Relaxed crystal structures

NbAl3 (I4/mmm), relaxed in r2SCAN:
{"group": "I4/mmm", "cell": {"a": 3.883, "c": 16.696}, "sites": [["Nb", "4e", 0, 0, 0.1222], ["Al", "4c", 0, 0.5, 0], ["Al", "4d", 0, 0.5, 0.25], ["Al", "4e", 0, 0, 0.3774]]}
